Relaxed surfaces of Co3O6Cs (P63/mcm)

Miller indices refer to the conventional cell with roughly a = 4.9 Å, c = 14.0 Å. A slab's termination, or an adsorbate's site, needn't be the most stable one. Unless it was free, the lattice is the bulk crystal's, which may come from another functional.

A (0001) slab (12 Co, 4 Cs and 24 O atoms), relaxed in r2SCAN:
40
Lattice="4.8543 0 0 0 8.4079 0 0 0 30.4652" pbc="T T F"
Cs 4.844 -0.001 8.488
O 1.613 0 10.773
O 4.037 1.396 10.776
O 1.619 2.783 10.759
O 4.069 4.204 10.762
O 1.619 5.625 10.759
O 4.037 7.012 10.776
Co 2.419 1.407 11.723
Co 0.008 2.807 11.7
Co 2.436 4.204 11.67
Co 0.008 5.601 11.7
Co 2.419 7.001 11.723
Co 4.847 0 11.752
O 3.242 2.805 12.641
O 0.814 4.204 12.636
O 3.242 5.603 12.641
O 3.215 0 12.675
O 0.812 1.418 12.671
O 0.812 6.99 12.671
Cs 2.429 4.204 15.208
Cs 0.002 0 15.257
O 3.242 0 17.829
O 0.815 1.399 17.824
O 3.239 2.786 17.794
O 0.788 4.204 17.79
O 3.239 5.622 17.794
O 0.815 7.009 17.824
Co 4.846 2.797 18.742
Co 2.42 4.204 18.713
Co 4.846 5.611 18.743
Co 0.008 0 18.795
Co 2.435 1.397 18.766
Co 2.435 7.011 18.766
O 1.642 0 19.703
O 4.046 1.421 19.706
O 1.61 2.808 19.689
O 4.04 4.204 19.692
O 1.61 5.6 19.69
O 4.046 6.987 19.706
Cs 2.417 4.203 21.977

A (0001) slab (6 Co, 2 Cs and 12 O atoms, net moment 1.1 μB), relaxed in r2SCAN with the first 7 atoms held:
20
Lattice="4.8543 0 0 -2.4271 4.2039 0 0 0 27.8886" pbc="T T F"
Co 0 0 11.711
Co 2.427 1.401 11.711
Co 0 2.803 11.711
O 3.228 0 12.656
O 0.813 1.408 12.656
O -1.614 2.795 12.656
Cs 0 0 15.233
Cs 0 0 8.553
O 1.627 0 10.73
O 4.04 1.409 10.73
O 1.614 2.794 10.73
O 3.236 0.001 17.817
O 0.81 1.401 17.817
O 3.235 2.802 17.817
Co 0 0 18.796
Co 2.427 1.401 18.776
Co 0 2.803 18.779
O -0.808 1.404 19.685
O 1.615 2.802 19.685
O -0.807 4.202 19.685
